Relaxed structures: Im-3m Ta(110) on Cmcm DyCl3(010)

12 cells of Ta(110) on 3 of DyCl3(010), with [1-12] along [001]; the film is strained by +4.9% and −0.7% in the plane and −2.3% along its normal. The learned potential PET-MAD placed the film on the substrate, for up to three pairs of terminations. DFT then relaxed up to 6 Å on each side of the interface, with the rest of the substrate held and the rest of the film rigid, and the same atoms of each slab alone.

The interface (Cl72Dy24Ta60), relaxed in r2SCAN+rVV10:
156
Lattice="0 8.4633 0 -11.3307 0 0 0 0 46.08" pbc="T T F"
Cl -9.442 2.116 6.874
Cl -5.665 2.116 6.874
Cl -1.889 2.116 6.874
Cl -7.554 4.809 7.607
Cl -3.777 4.809 7.607
Cl 0 4.809 7.607
Cl -7.553 7.885 7.606
Cl -3.776 7.885 7.606
Cl 0 7.885 7.606
Dy -7.554 2.116 8.719
Dy -3.777 2.116 8.719
Dy 0 2.116 8.719
Dy -9.444 6.348 8.939
Dy -5.667 6.348 8.939
Dy -1.89 6.348 8.939
Cl -9.442 0.564 10.029
Cl -5.665 0.564 10.029
Cl -1.888 0.564 10.029
Cl -9.442 3.667 10.03
Cl -5.665 3.667 10.03
Cl -1.888 3.667 10.03
Cl -7.554 6.349 10.785
Cl -3.777 6.349 10.785
Cl 0 6.349 10.785
Cl -7.554 2.116 12.793
Cl -3.777 2.116 12.793
Cl 0 2.116 12.793
Cl -9.442 4.795 13.522
Cl -5.665 4.795 13.522
Cl -1.889 4.795 13.522
Cl -9.442 7.9 13.522
Cl -5.665 7.9 13.522
Cl -1.889 7.9 13.522
Dy -9.442 2.116 14.649
Dy -5.665 2.116 14.649
Dy -1.889 2.116 14.649
Dy -7.554 6.348 14.81
Dy -3.777 6.348 14.81
Dy 0 6.348 14.81
Cl -7.554 0.564 15.937
Cl -3.777 0.564 15.937
Cl 0 0.564 15.937
Cl -7.554 3.668 15.937
Cl -3.777 3.668 15.937
Cl 0 3.668 15.937
Cl -9.442 6.348 16.666
Cl -5.665 6.348 16.666
Cl -1.889 6.348 16.666
Cl -9.442 2.116 18.693
Cl -5.665 2.116 18.693
Cl -1.889 2.116 18.693
Cl -7.554 4.795 19.421
Cl -3.777 4.795 19.421
Cl 0 4.795 19.421
Cl -7.554 7.9 19.421
Cl -3.777 7.9 19.421
Cl 0 7.9 19.421
Dy -7.554 2.116 20.548
Dy -3.777 2.116 20.548
Dy 0 2.116 20.548
Dy -9.442 6.348 20.709
Dy -5.665 6.348 20.709
Dy -1.889 6.348 20.709
Cl -9.442 0.564 21.836
Cl -5.665 0.564 21.836
Cl -1.889 0.564 21.836
Cl -9.442 3.668 21.836
Cl -5.665 3.668 21.836
Cl -1.889 3.668 21.836
Cl -7.554 6.348 22.565
Cl -3.777 6.348 22.565
Cl 0 6.348 22.565
Cl -7.556 2.122 24.683
Cl -3.733 2.137 24.761
Cl -0.047 2.107 24.762
Cl -5.623 4.745 25.01
Cl -9.487 7.958 25.01
Cl -9.519 4.699 25.085
Cl -5.595 8.005 25.085
Cl -1.849 4.728 25.168
Cl -1.932 7.976 25.168
Dy -7.556 6.351 25.929
Dy -3.779 6.314 26.166
Dy -0.002 6.392 26.168
Dy -5.666 2.099 26.584
Dy -9.446 2.151 26.585
Dy -1.89 2.122 26.706
Cl -7.624 0.462 27.596
Cl -7.487 3.79 27.594
Cl -11.268 0.42 27.653
Cl -3.844 3.827 27.655
Cl -3.802 0.469 27.835
Cl -11.312 3.782 27.833
Cl -9.334 6.305 27.901
Cl -5.775 6.41 27.903
Cl -1.893 6.357 28.119
Ta -8.023 0.764 30.23
Ta -7.107 3.488 30.229
Ta -5.178 0.73 30.291
Ta -10.862 0.789 30.262
Ta -2.373 0.811 30.307
Ta -1.426 3.441 30.306
Ta -9.952 3.521 30.292
Ta -4.269 3.461 30.265
Ta -6.138 6.292 30.439
Ta -8.99 6.417 30.438
Ta -3.322 6.295 30.465
Ta -0.477 6.42 30.467
Ta -8.975 2.141 32.523
Ta -6.157 2.108 32.523
Ta -3.324 2.112 32.545
Ta -0.477 2.138 32.545
Ta -8.012 4.92 32.547
Ta -2.357 4.909 32.545
Ta -7.12 7.791 32.546
Ta -1.444 7.805 32.545
Ta -10.83 4.949 32.551
Ta -5.199 4.886 32.56
Ta -9.933 7.826 32.558
Ta -4.302 7.764 32.55
Ta -10.872 0.714 34.815
Ta -8.039 0.714 34.815
Ta -5.206 0.714 34.815
Ta -2.374 0.714 34.815
Ta -9.927 3.535 34.815
Ta -7.095 3.535 34.815
Ta -4.262 3.535 34.815
Ta -1.429 3.535 34.815
Ta -8.983 6.356 34.815
Ta -6.151 6.356 34.815
Ta -3.318 6.356 34.815
Ta -0.485 6.356 34.815
Ta -8.978 2.126 37.133
Ta -6.146 2.126 37.133
Ta -3.313 2.126 37.133
Ta -0.48 2.126 37.133
Ta -10.867 4.947 37.133
Ta -8.034 4.947 37.133
Ta -5.201 4.947 37.133
Ta -2.369 4.947 37.133
Ta -9.922 7.768 37.133
Ta -7.09 7.768 37.133
Ta -4.257 7.768 37.133
Ta -1.425 7.768 37.133
Ta -10.861 0.716 39.278
Ta -8.028 0.716 39.278
Ta -5.196 0.716 39.278
Ta -2.363 0.716 39.278
Ta -9.917 3.537 39.278
Ta -7.084 3.537 39.278
Ta -4.251 3.537 39.278
Ta -1.419 3.537 39.278
Ta -8.972 6.358 39.278
Ta -6.14 6.358 39.278
Ta -3.307 6.358 39.278
Ta -0.474 6.358 39.278

The strained slab of Im-3m Ta(110) alone (Ta60), relaxed in r2SCAN+rVV10:
60
Lattice="0 8.4633 0 -11.3307 0 0 0 0 22.4" pbc="T T F"
Ta -10.876 0.721 6.739
Ta -8.043 0.72 6.739
Ta -5.21 0.72 6.739
Ta -2.377 0.72 6.739
Ta -9.931 3.54 6.739
Ta -7.099 3.541 6.739
Ta -4.266 3.54 6.739
Ta -1.433 3.54 6.739
Ta -8.987 6.36 6.74
Ta -6.154 6.362 6.739
Ta -3.321 6.361 6.739
Ta -0.489 6.362 6.74
Ta -8.987 2.13 8.922
Ta -6.155 2.13 8.922
Ta -3.322 2.13 8.922
Ta -0.489 2.13 8.922
Ta -10.876 4.951 8.922
Ta -8.043 4.951 8.922
Ta -5.21 4.951 8.922
Ta -2.378 4.951 8.922
Ta -9.931 7.772 8.922
Ta -7.099 7.772 8.922
Ta -4.266 7.772 8.922
Ta -1.433 7.772 8.922
Ta -10.877 0.718 11.2
Ta -8.045 0.718 11.2
Ta -5.212 0.718 11.2
Ta -2.379 0.718 11.2
Ta -9.933 3.539 11.2
Ta -7.1 3.539 11.2
Ta -4.268 3.539 11.2
Ta -1.435 3.539 11.2
Ta -8.989 6.361 11.2
Ta -6.156 6.361 11.2
Ta -3.323 6.361 11.2
Ta -0.491 6.361 11.2
Ta -8.984 2.13 13.519
Ta -6.151 2.13 13.519
Ta -3.318 2.13 13.519
Ta -0.486 2.13 13.519
Ta -10.872 4.951 13.519
Ta -8.04 4.951 13.519
Ta -5.207 4.951 13.519
Ta -2.374 4.951 13.519
Ta -9.928 7.772 13.519
Ta -7.095 7.772 13.519
Ta -4.263 7.772 13.519
Ta -1.43 7.772 13.519
Ta -10.867 0.72 15.664
Ta -8.034 0.72 15.664
Ta -5.201 0.72 15.664
Ta -2.368 0.72 15.664
Ta -9.922 3.541 15.664
Ta -7.09 3.541 15.664
Ta -4.257 3.541 15.664
Ta -1.424 3.541 15.664
Ta -8.978 6.362 15.664
Ta -6.145 6.362 15.664
Ta -3.313 6.362 15.664
Ta -0.48 6.362 15.664
